Relaxed structures: Pnma Ca2Si(100) on P63/mmc MgMoN2(0001)

1 cell of Ca2Si(100) on 6 of MgMoN2(0001), with [010] along [1-100]; the film is strained by +4.7% and −3.1% in the plane and −0.4% along its normal. The learned potential PET-MAD placed the film on the substrate, for up to three pairs of terminations. DFT then relaxed up to 6 Å on each side of the interface, with the rest of the substrate held and the rest of the film rigid, and the same atoms of each slab alone.

The interface (24 Ca, 30 Mg, 30 Mo, 60 N and 12 Si atoms), relaxed in r2SCAN+rVV10:
156
Lattice="0 5.0339 0 -8.7189 0 0 0 0 61.44" pbc="T T F"
Mg -8.714 0.036 6.563
Mg -5.808 0.036 6.563
Mg -2.902 0.036 6.563
N -7.263 4.212 7.736
N -4.357 4.212 7.736
N -1.451 4.212 7.736
N -8.717 1.663 7.804
N -5.811 1.663 7.804
N -2.904 1.663 7.804
Mo -7.265 0.851 9.045
Mo -4.359 0.851 9.045
Mo -1.452 0.851 9.045
Mo -5.812 3.339 8.978
Mo -2.906 3.339 8.978
Mo 0 3.339 8.978
N -5.812 1.691 10.325
N -2.906 1.691 10.325
N 0.001 1.691 10.325
N -7.264 4.181 10.284
N -4.358 4.181 10.284
N -1.452 4.181 10.284
Mg -7.265 2.523 11.623
Mg -4.359 2.523 11.623
Mg -1.452 2.523 11.623
Mg -8.717 5.031 11.618
Mg -5.811 5.031 11.618
Mg -2.905 5.031 11.618
N -7.266 0.839 12.962
N -4.359 0.839 12.962
N -1.453 0.839 12.962
N -5.813 3.356 12.962
N -2.906 3.356 12.962
N 0 3.356 12.962
Mo -5.813 1.678 14.255
Mo -2.906 1.678 14.255
Mo 0 1.678 14.255
Mo -7.266 4.195 14.255
Mo -4.359 4.195 14.255
Mo -1.453 4.195 14.255
N -7.266 0.839 15.547
N -4.359 0.839 15.547
N -1.453 0.839 15.547
N -5.813 3.356 15.547
N -2.906 3.356 15.547
N 0 3.356 15.547
Mg -5.813 0 16.881
Mg -2.906 0 16.881
Mg 0 0 16.881
Mg -7.266 2.517 16.881
Mg -4.359 2.517 16.881
Mg -1.453 2.517 16.881
N -5.813 1.678 18.215
N -2.906 1.678 18.215
N 0 1.678 18.215
N -7.266 4.195 18.215
N -4.359 4.195 18.215
N -1.453 4.195 18.215
Mo -7.266 0.839 19.507
Mo -4.359 0.839 19.507
Mo -1.453 0.839 19.507
Mo -5.813 3.356 19.507
Mo -2.906 3.356 19.507
Mo 0 3.356 19.507
N -5.813 1.678 20.799
N -2.906 1.678 20.799
N 0 1.678 20.799
N -7.266 4.195 20.799
N -4.359 4.195 20.799
N -1.453 4.195 20.799
Mg -5.813 0 22.133
Mg -2.906 0 22.133
Mg 0 0 22.133
Mg -7.266 2.517 22.133
Mg -4.359 2.517 22.133
Mg -1.453 2.517 22.133
N -7.266 0.839 23.467
N -4.359 0.839 23.467
N -1.453 0.839 23.467
N -5.813 3.356 23.467
N -2.906 3.356 23.467
N 0 3.356 23.467
Mo -5.813 1.678 24.759
Mo -2.906 1.678 24.759
Mo 0 1.678 24.759
Mo -7.266 4.195 24.759
Mo -4.359 4.195 24.759
Mo -1.453 4.195 24.759
N -7.266 0.839 26.052
N -4.359 0.839 26.052
N -1.453 0.839 26.052
N -5.813 3.356 26.052
N -2.906 3.356 26.052
N 0 3.356 26.052
Mg -5.811 0.007 27.383
Mg -2.907 0.01 27.391
Mg -0.003 0.006 27.381
Mg -7.266 2.517 27.384
Mg -4.357 2.52 27.393
Mg -1.456 2.519 27.392
N -5.806 1.676 28.725
N -0.005 1.677 28.723
N -7.264 4.208 28.701
N -4.356 4.215 28.732
N -1.465 4.216 28.715
N -2.906 1.682 28.751
Mo -7.274 0.836 30.016
Mo -4.36 0.842 30.043
Mo -1.441 0.843 30.047
Mo -5.819 3.369 29.993
Mo -2.903 3.378 30.015
Mo -0.006 3.376 29.982
N -7.283 4.178 31.24
N -8.703 1.711 31.282
N -5.848 1.681 31.283
N -4.378 4.229 31.338
N -1.46 4.188 31.258
N -2.853 1.727 31.364
Mg -4.386 2.525 32.418
Mg -7.305 2.569 32.484
Mg -1.254 2.616 32.586
Ca -2.779 0.033 32.929
Ca -6.113 0.008 32.971
Si -5.311 2.336 34.732
Si -0.477 4.54 34.703
Ca -8.069 2.101 35.587
Ca -2.802 2.377 36.244
Ca -5.834 4.742 36.614
Ca -0.662 4.691 37.805
Si -7.864 2.157 38.505
Si -3.503 4.706 38.482
Ca -5.012 2.185 39.147
Ca -1.552 2.188 40.209
Ca -7.098 4.7 40.455
Ca -3.635 4.705 41.513
Si -5.139 2.178 42.175
Si -0.78 4.698 42.264
Ca -7.993 2.188 42.925
Ca -2.736 2.184 43.983
Ca -5.911 4.705 44.23
Ca -0.651 4.702 45.293
Si -7.864 2.191 45.957
Si -3.503 4.706 46.039
Ca -5.012 2.185 46.704
Ca -1.552 2.188 47.766
Ca -7.098 4.7 48.012
Ca -3.635 4.705 49.071
Si -5.139 2.178 49.732
Si -0.78 4.698 49.822
Ca -7.994 2.181 50.416
Ca -2.725 2.185 51.546
Ca -5.906 4.7 51.863
Ca -0.554 4.699 52.811
Si -7.939 2.183 53.354
Si -3.428 4.703 53.864
Ca -5.286 2.184 54.4
Ca -1.712 2.183 54.966

The strained slab of Pnma Ca2Si(100) alone (24 Ca and 12 Si atoms), relaxed in r2SCAN+rVV10:
36
Lattice="0 5.0339 0 -8.7189 0 0 0 0 35.84" pbc="T T F"
Ca -6.922 4.863 7.043
Ca -3.344 4.862 7.589
Si -5.221 2.345 8.149
Si -0.695 4.862 8.675
Ca -8.093 2.345 9.201
Ca -2.752 2.344 10.137
Ca -5.932 4.859 10.482
Ca -0.668 4.862 11.605
Si -7.853 2.344 12.237
Si -3.514 4.863 12.281
Ca -5.023 2.341 12.945
Ca -1.563 2.345 14.007
Ca -7.108 4.856 14.253
Ca -3.646 4.862 15.312
Si -5.15 2.334 15.974
Si -0.791 4.855 16.063
Ca -8.004 2.345 16.723
Ca -2.747 2.34 17.782
Ca -5.922 4.862 18.029
Ca -0.662 4.858 19.092
Si -7.875 2.348 19.756
Si -3.514 4.863 19.838
Ca -5.023 2.341 20.503
Ca -1.563 2.345 21.565
Ca -7.108 4.856 21.811
Ca -3.646 4.862 22.869
Si -5.15 2.334 23.531
Si -0.791 4.855 23.62
Ca -8.005 2.337 24.215
Ca -2.736 2.341 25.345
Ca -5.917 4.856 25.662
Ca -0.565 4.856 26.61
Si -7.95 2.339 27.153
Si -3.439 4.86 27.663
Ca -5.297 2.341 28.199
Ca -1.723 2.339 28.765
